Relaxed structures from a DFT study of Sc on W's site at the 1/2⟨111⟩ edge dislocation in W (Im-3m)

They can include metastable forms and reference structures, such as a clean host or a free molecule. Learned potentials proposed many of the starting structures, and made any amorphous part.

The defect in the dipole's cell (ScW608), relaxed in PBEsol with the first 432 atoms held:
609
Lattice="39.8148 0 0 0.4843 31.2347 -2.5757 0 0 7.7272" pbc="T T T"
W 19.298 15.622 -1.289
W 0.711 15.689 -1.291
W 3.355 15.82 -1.294
W 16.659 15.759 -1.286
W 6.01 15.929 -1.294
W 14.012 15.882 -1.284
W 8.679 15.984 -1.291
W 11.351 15.967 -1.287
W 0.592 20.234 -1.29
W 3.272 20.339 -1.292
W 16.762 20.297 -1.286
W 5.967 20.417 -1.292
W 11.377 20.444 -1.288
W 14.076 20.389 -1.286
W 8.672 20.455 -1.29
W 3.152 24.807 -1.289
W 16.925 24.777 -1.291
W 5.909 24.88 -1.291
W 8.663 24.918 -1.29
W 11.415 24.911 -1.289
W 14.168 24.861 -1.289
W 40.011 29.091 -1.287
W 3.028 29.21 -1.289
W 17.08 29.177 -1.29
W 5.849 29.31 -1.29
W 14.257 29.289 -1.29
W 8.653 29.368 -1.291
W 11.45 29.361 -1.29
W 5.374 9.097 -0.057
W 7.901 9.272 -0.063
W 0.574 0.068 -0.001
W 17.627 0.074 -0.002
W 3.426 0.197 -0.001
W 14.772 0.211 -0.003
W 6.273 0.311 -0.003
W 11.928 0.324 0
W 9.102 0.365 -0.002
W 26.237 4.12 -0.001
W 29.012 4.095 0
W 31.789 4.123 0.001
W 23.455 4.192 0
W 34.573 4.195 0
W 20.657 4.295 0.002
W 37.372 4.295 -0.003
W 0.37 4.408 -0.006
W 17.84 4.415 0.005
W 3.21 4.536 -0.01
W 14.991 4.553 0.006
W 6.105 4.687 -0.01
W 12.079 4.715 -0.001
W 9.093 4.819 0
W 23.569 8.638 -0.002
W 26.292 8.576 -0.002
W 29.019 8.553 -0.001
W 31.748 8.574 0.001
W 34.474 8.634 0.002
W 20.855 8.729 0.001
W 37.193 8.722 -0.002
W 18.154 8.838 0.008
W 39.901 8.827 -0.008
W 2.76 8.949 -0.023
W 15.489 8.968 0.026
W 10.375 9.293 0.041
W 29.024 13.022 -0.001
W 31.713 13.048 0.002
W 23.664 13.137 -0.005
W 26.338 13.055 -0.004
W 34.39 13.124 0.003
W 37.052 13.234 0.002
W 21.007 13.252 -0.003
W 18.364 13.384 -0.001
W 39.701 13.363 0
W 2.523 13.502 -0.004
W 15.731 13.528 0.002
W 5.157 13.643 -0.005
W 7.801 13.742 -0.004
W 13.098 13.666 0.002
W 10.452 13.753 0
W 18.472 17.949 0.001
W 39.592 17.923 -0.003
W 2.43 18.047 -0.005
W 5.097 18.148 -0.005
W 15.82 18.071 0.002
W 7.779 18.21 -0.003
W 10.468 18.217 0
W 13.151 18.166 0.002
W 18.644 22.481 -0.005
W 2.308 22.552 -0.002
W 5.031 22.632 -0.004
W 15.933 22.578 -0.001
W 7.758 22.681 -0.003
W 10.486 22.687 -0.001
W 13.212 22.651 0
W 18.875 26.91 -0.005
W 2.158 26.983 0
W 16.072 27.02 -0.002
W 4.952 27.076 -0.002
W 7.733 27.134 -0.003
W 10.508 27.145 -0.002
W 13.285 27.104 -0.001
W 38.972 31.217 -0.001
W 12.895 9.13 0.063
W 7.845 6.914 1.249
W 22.458 2.027 1.288
W 36.509 2.071 1.286
W 19.623 2.152 1.289
W 39.346 2.193 1.285
W 2.385 2.325 1.284
W 16.77 2.29 1.288
W 13.895 2.44 1.286
W 5.261 2.468 1.286
W 8.141 2.579 1.282
W 11.014 2.568 1.288
W 28.098 6.325 1.287
W 30.85 6.332 1.288
W 22.591 6.436 1.289
W 25.346 6.362 1.287
W 33.605 6.383 1.288
W 19.829 6.534 1.292
W 36.365 6.465 1.286
W 17.058 6.646 1.3
W 39.13 6.564 1.281
W 2.091 6.674 1.271
W 4.908 6.789 1.259
W 14.248 6.765 1.31
W 11.331 6.902 1.325
W 25.418 10.831 1.284
W 28.12 10.79 1.286
W 30.826 10.796 1.288
W 33.528 10.847 1.29
W 22.728 10.913 1.284
W 36.219 10.936 1.29
W 20.054 11.022 1.287
W 38.894 11.047 1.287
W 17.401 11.149 1.293
W 1.731 11.175 1.279
W 4.355 11.326 1.27
W 14.775 11.3 1.302
W 6.958 11.479 1.267
W 9.565 11.543 1.288
W 12.173 11.461 1.306
W 22.818 15.442 1.283
W 36.124 15.464 1.291
W 20.178 15.576 1.285
W 38.766 15.598 1.287
W 1.592 15.734 1.284
W 17.539 15.714 1.289
W 14.896 15.844 1.292
W 4.239 15.86 1.281
W 12.24 15.945 1.29
W 6.899 15.955 1.283
W 9.57 15.986 1.287
W 1.483 20.271 1.284
W 17.653 20.261 1.288
W 4.169 20.369 1.283
W 6.868 20.435 1.285
W 12.278 20.431 1.289
W 14.973 20.361 1.29
W 9.574 20.457 1.287
W 1.309 24.746 1.289
W 17.845 24.745 1.283
W 4.072 24.835 1.286
W 15.086 24.836 1.286
W 6.828 24.898 1.285
W 9.58 24.921 1.286
W 12.332 24.899 1.287
W 1.141 29.131 1.288
W 18.025 29.135 1.285
W 3.97 29.246 1.286
W 6.786 29.336 1.285
W 12.383 29.343 1.285
W 15.196 29.255 1.286
W 9.586 29.374 1.285
W 3.644 8.994 2.544
W 6.228 9.16 2.504
W 8.746 9.3 2.54
W 18.579 0.028 2.575
W 1.525 0.112 2.575
W 4.377 0.238 2.574
W 15.724 0.166 2.573
W 7.218 0.338 2.571
W 12.874 0.291 2.574
W 10.042 0.362 2.574
W 27.163 4.106 2.575
W 29.937 4.099 2.576
W 32.716 4.143 2.576
W 24.384 4.164 2.575
W 35.505 4.226 2.575
W 21.591 4.258 2.577
W 38.308 4.331 2.572
W 1.313 4.449 2.568
W 18.781 4.373 2.579
W 15.946 4.505 2.583
W 4.167 4.583 2.566
W 7.089 4.737 2.574
W 13.058 4.661 2.581
W 10.076 4.81 2.566
W 24.476 8.614 2.573
W 27.2 8.563 2.574
W 29.928 8.555 2.576
W 32.656 8.59 2.577
W 21.758 8.696 2.575
W 35.381 8.661 2.577
W 19.052 8.8 2.581
W 38.098 8.755 2.572
W 0.982 8.865 2.564
W 16.375 8.921 2.593
W 13.754 9.07 2.625
W 11.222 9.255 2.642
W 27.232 13.038 2.573
W 29.921 13.024 2.576
W 24.554 13.105 2.571
W 32.607 13.068 2.578
W 21.891 13.211 2.572
W 35.28 13.158 2.579
W 19.244 13.339 2.574
W 37.936 13.276 2.577
W 0.766 13.408 2.574
W 16.608 13.479 2.577
W 3.401 13.55 2.571
W 13.976 13.623 2.578
W 6.037 13.683 2.571
W 11.336 13.732 2.577
W 8.685 13.758 2.573
W 19.353 17.905 2.576
W 0.66 17.966 2.572
W 16.705 18.033 2.577
W 3.317 18.084 2.57
W 14.043 18.138 2.578
W 5.99 18.174 2.571
W 8.675 18.219 2.573
W 11.364 18.205 2.576
W 0.498 22.487 2.577
W 16.838 22.548 2.574
W 3.215 22.581 2.572
W 14.12 22.63 2.576
W 5.939 22.653 2.572
W 8.667 22.688 2.573
W 11.395 22.68 2.575
W 40.102 26.911 2.577
W 3.09 27.016 2.574
W 17.005 26.986 2.572
W 5.88 27.1 2.573
W 8.658 27.144 2.573
W 11.433 27.137 2.574
W 14.212 27.08 2.574
W 20.015 31.216 2.575
W 3.022 6.712 3.841
W 5.87 6.835 3.829
W 5.223 11.382 3.842
W 7.826 11.514 3.846
W 20.57 2.109 3.864
W 37.454 2.111 3.861
W 0.48 2.236 3.86
W 17.724 2.243 3.864
W 3.342 2.372 3.86
W 14.856 2.39 3.862
W 6.223 2.512 3.862
W 11.973 2.532 3.86
W 9.099 2.584 3.859
W 26.263 6.345 3.862
W 29.015 6.322 3.863
W 31.768 6.345 3.864
W 23.51 6.408 3.863
W 34.524 6.407 3.863
W 20.75 6.499 3.866
W 37.286 6.497 3.86
W 0.238 6.599 3.854
W 17.984 6.607 3.872
W 15.193 6.724 3.884
W 8.96 6.919 3.85
W 12.319 6.864 3.899
W 26.318 10.813 3.861
W 29.022 10.786 3.862
W 31.728 10.808 3.864
W 23.624 10.882 3.859
W 34.427 10.874 3.866
W 20.943 10.983 3.861
W 37.113 10.971 3.865
W 18.283 11.105 3.866
W 39.78 11.088 3.86
W 2.609 11.222 3.852
W 15.648 11.246 3.874
W 13.041 11.413 3.883
W 10.437 11.53 3.874
W 21.058 15.53 3.86
W 37.005 15.508 3.865
W 39.646 15.643 3.862
W 18.419 15.668 3.863
W 2.473 15.778 3.858
W 15.778 15.802 3.867
W 5.124 15.897 3.857
W 13.127 15.916 3.867
W 7.788 15.974 3.86
W 10.46 15.981 3.864
W 18.542 20.222 3.863
W 2.377 20.306 3.859
W 15.868 20.331 3.865
W 5.068 20.395 3.859
W 7.77 20.447 3.861
W 13.178 20.412 3.865
W 10.476 20.453 3.863
W 2.231 24.778 3.863
W 16.005 24.808 3.861
W 4.99 24.859 3.861
W 7.746 24.911 3.861
W 10.498 24.919 3.862
W 13.25 24.882 3.862
W 18.971 29.092 3.86
W 2.086 29.171 3.863
W 16.137 29.217 3.861
W 4.91 29.28 3.861
W 13.319 29.319 3.861
W 7.72 29.356 3.861
W 10.518 29.371 3.861
W 16.676 0.12 5.149
W 5.325 0.277 5.149
W 13.822 0.253 5.149
W 8.161 0.356 5.148
W 36.438 4.259 5.149
W 39.246 4.369 5.146
W 2.259 4.491 5.142
W 5.133 4.634 5.141
W 11.078 4.768 5.137
W 25.384 8.593 5.149
W 39.001 8.79 5.146
W 1.873 8.905 5.135
W 4.513 9.043 5.108
W 7.064 9.223 5.073
W 28.128 13.027 5.149
W 25.445 13.078 5.147
W 22.777 13.173 5.147
W 20.125 13.295 5.148
W 1.645 13.455 5.149
W 4.278 13.598 5.146
W 6.918 13.717 5.147
W 38.711 17.879 5.149
W 1.544 18.008 5.147
W 4.206 18.118 5.146
W 6.884 18.195 5.147
W 17.742 22.515 5.148
W 4.122 22.608 5.147
W 6.848 22.669 5.148
W 17.939 26.949 5.147
W 6.806 27.119 5.148
W 9.583 27.148 5.149
W 15.141 27.052 5.149
W 39.438 0.025 5.15
W 2.475 0.155 5.151
W 10.984 0.347 5.151
W 25.311 4.14 5.151
W 28.088 4.098 5.151
W 30.863 4.108 5.152
W 22.524 4.224 5.152
W 33.644 4.167 5.151
W 19.72 4.334 5.154
W 16.896 4.459 5.158
W 14.028 4.606 5.156
W 8.095 4.783 5.159
W 28.11 8.556 5.15
W 30.838 8.562 5.152
W 33.565 8.611 5.153
W 22.663 8.666 5.15
W 36.287 8.69 5.151
W 19.952 8.763 5.154
W 17.263 8.878 5.163
W 14.616 9.017 5.187
W 12.057 9.2 5.225
W 9.556 9.3 5.156
W 30.817 13.033 5.152
W 33.499 13.094 5.154
W 36.167 13.195 5.154
W 38.819 13.319 5.152
W 17.486 13.431 5.151
W 14.854 13.577 5.154
W 12.218 13.703 5.154
W 9.568 13.762 5.15
W 20.233 17.86 5.15
W 17.589 17.992 5.153
W 14.932 18.106 5.154
W 9.572 18.221 5.15
W 12.259 18.189 5.153
W 1.403 22.52 5.151
W 15.027 22.606 5.151
W 9.577 22.69 5.15
W 12.304 22.668 5.151
W 1.223 26.947 5.152
W 4.022 27.047 5.15
W 12.358 27.123 5.15
W 20.968 31.17 5.151
W 38.021 31.173 5.15
W 35.567 2.032 6.438
W 21.515 2.067 6.44
W 18.675 2.197 6.44
W 38.399 2.151 6.436
W 1.431 2.28 6.436
W 15.814 2.339 6.439
W 4.301 2.42 6.437
W 12.933 2.49 6.436
W 7.182 2.55 6.436
W 10.057 2.582 6.439
W 27.181 6.332 6.438
W 29.933 6.325 6.439
W 24.428 6.383 6.439
W 32.686 6.362 6.44
W 35.444 6.435 6.438
W 21.671 6.467 6.441
W 38.208 6.53 6.435
W 1.163 6.636 6.426
W 18.907 6.569 6.446
W 3.961 6.749 6.413
W 6.849 6.882 6.393
W 27.219 10.799 6.437
W 29.924 10.788 6.439
W 32.629 10.825 6.441
W 21.835 10.947 6.436
W 24.52 10.855 6.435
W 35.324 10.903 6.442
W 38.005 11.008 6.439
W 0.849 11.131 6.433
W 19.167 11.063 6.44
W 16.523 11.196 6.447
W 3.483 11.273 6.424
W 6.089 11.435 6.417
W 8.694 11.537 6.429
W 21.938 15.485 6.435
W 37.886 15.553 6.44
W 16.128 6.685 6.456
W 13.293 6.811 6.466
W 10.273 6.922 6.451
W 13.906 11.357 6.457
W 11.304 11.501 6.455
W 28.203 24.295 -1.378
W 27.29 19.737 -1.308
W 29.907 19.688 -1.283
W 32.515 19.798 -1.267
W 24.695 19.897 -1.306
W 22.075 20.049 -1.298
W 35.12 19.965 -1.275
W 37.75 20.11 -1.284
W 19.431 20.181 -1.29
W 25.269 24.444 -1.32
W 34.645 24.491 -1.267
W 22.455 24.559 -1.305
W 37.436 24.605 -1.276
W 0.389 24.712 -1.285
W 19.686 24.673 -1.297
W 28.523 28.662 -1.297
W 31.409 28.679 -1.279
W 25.648 28.767 -1.292
W 34.296 28.823 -1.283
W 22.768 28.913 -1.292
W 19.916 29.049 -1.291
W 37.165 28.963 -1.285
W 31.761 24.364 -1.242
W 26.567 22.072 -0.066
W 26.377 17.539 -0.005
W 29.029 17.472 -0.001
W 31.682 17.517 0.001
W 34.322 17.639 0.004
W 23.743 17.67 -0.005
W 21.112 17.814 -0.002
W 36.954 17.785 0.001
W 29.064 21.873 -0.033
W 23.99 22.23 -0.034
W 34.095 22.192 0.038
W 36.728 22.335 0.015
W 21.335 22.365 -0.012
W 39.413 22.451 0.004
W 27.481 26.482 -0.004
W 30.518 26.501 -0.032
W 33.47 26.607 0.013
W 24.539 26.655 -0.014
W 21.69 26.788 -0.01
W 36.339 26.751 0.01
W 39.166 26.873 0.003
W 27.608 30.898 -0.002
W 30.434 30.882 0.003
W 24.766 30.998 0
W 33.267 30.962 0
W 21.915 31.127 0
W 36.12 31.088 -0.001
W 31.547 22.011 0.069
W 26.214 24.395 1.249
W 25.276 1.926 1.287
W 28.079 1.873 1.289
W 30.874 1.887 1.289
W 33.685 1.963 1.289
W 25.468 15.328 1.282
W 28.134 15.259 1.285
W 30.809 15.265 1.29
W 33.474 15.343 1.293
W 28.159 19.698 1.274
W 30.785 19.704 1.302
W 25.562 19.84 1.266
W 33.382 19.854 1.309
W 22.952 20.001 1.275
W 35.993 20.017 1.298
W 20.315 20.139 1.284
W 38.633 20.153 1.289
Sc 29.495 24.275 1.29
W 32.756 24.403 1.325
W 23.39 24.522 1.265
W 35.577 24.53 1.309
W 20.607 24.636 1.277
W 38.36 24.643 1.295
W 26.603 28.725 1.279
W 29.49 28.66 1.289
W 32.378 28.73 1.298
W 23.727 28.865 1.284
W 35.254 28.871 1.292
W 20.865 29.004 1.284
W 38.116 29.006 1.29
W 27.395 22.001 2.508
W 24.852 22.179 2.533
W 27.261 17.508 2.573
W 29.914 17.474 2.576
W 24.621 17.623 2.57
W 32.566 17.55 2.579
W 35.2 17.688 2.579
W 21.99 17.767 2.573
W 37.833 17.832 2.575
W 29.875 21.875 2.618
W 32.375 22.086 2.639
W 34.959 22.243 2.606
W 22.224 22.324 2.558
W 19.544 22.442 2.569
W 37.619 22.376 2.585
W 28.461 26.498 2.61
W 31.496 26.487 2.581
W 25.506 26.6 2.563
W 22.635 26.744 2.564
W 34.436 26.663 2.59
W 37.284 26.793 2.583
W 19.81 26.871 2.57
W 28.551 30.881 2.574
W 31.376 30.9 2.579
W 25.718 30.957 2.576
W 34.219 31.003 2.576
W 22.866 31.083 2.575
W 37.07 31.13 2.574
W 26.428 19.785 3.842
W 23.825 19.95 3.849
W 27.212 24.358 3.819
W 24.323 24.483 3.841
W 21.53 24.598 3.849
W 26.211 1.903 3.864
W 29.01 1.869 3.864
W 31.809 1.906 3.864
W 23.399 1.992 3.863
W 34.623 1.995 3.864
W 26.355 15.298 3.858
W 29.026 15.252 3.862
W 31.699 15.284 3.867
W 23.7 15.401 3.857
W 34.359 15.379 3.868
W 29.037 19.686 3.859
W 31.654 19.746 3.884
W 34.249 19.912 3.881
W 21.197 20.095 3.857
W 36.871 20.064 3.871
W 39.519 20.194 3.863
W 33.7 24.452 3.894
W 36.51 24.567 3.878
W 18.764 24.709 3.858
W 39.282 24.678 3.869
W 27.571 28.675 3.857
W 30.456 28.664 3.875
W 24.684 28.816 3.859
W 33.332 28.773 3.869
W 36.213 28.919 3.867
W 21.816 28.959 3.859
W 39.064 29.049 3.865
W 30.777 24.297 3.955
W 28.144 17.484 5.15
W 25.498 17.578 5.146
W 22.867 17.719 5.147
W 28.231 21.94 5.087
W 25.712 22.126 5.096
W 23.108 22.279 5.128
W 20.442 22.404 5.142
W 26.473 26.548 5.145
W 23.585 26.701 5.14
W 20.749 26.83 5.143
W 30.799 17.49 5.152
W 33.445 17.592 5.156
W 36.076 17.738 5.154
W 30.709 21.948 5.222
W 33.232 22.14 5.202
W 35.843 22.292 5.171
W 38.514 22.414 5.158
W 29.489 26.404 5.152
W 32.503 26.555 5.159
W 35.39 26.708 5.162
W 38.226 26.834 5.157
W 26.661 30.93 5.151
W 29.492 30.871 5.152
W 32.323 30.934 5.153
W 23.817 31.038 5.151
W 35.169 31.044 5.151
W 27.146 1.884 6.44
W 29.941 1.874 6.44
W 32.745 1.93 6.441
W 24.337 1.959 6.438
W 27.244 15.275 6.435
W 29.917 15.254 6.44
W 32.588 15.31 6.444
W 24.583 15.363 6.433
W 35.243 15.42 6.444
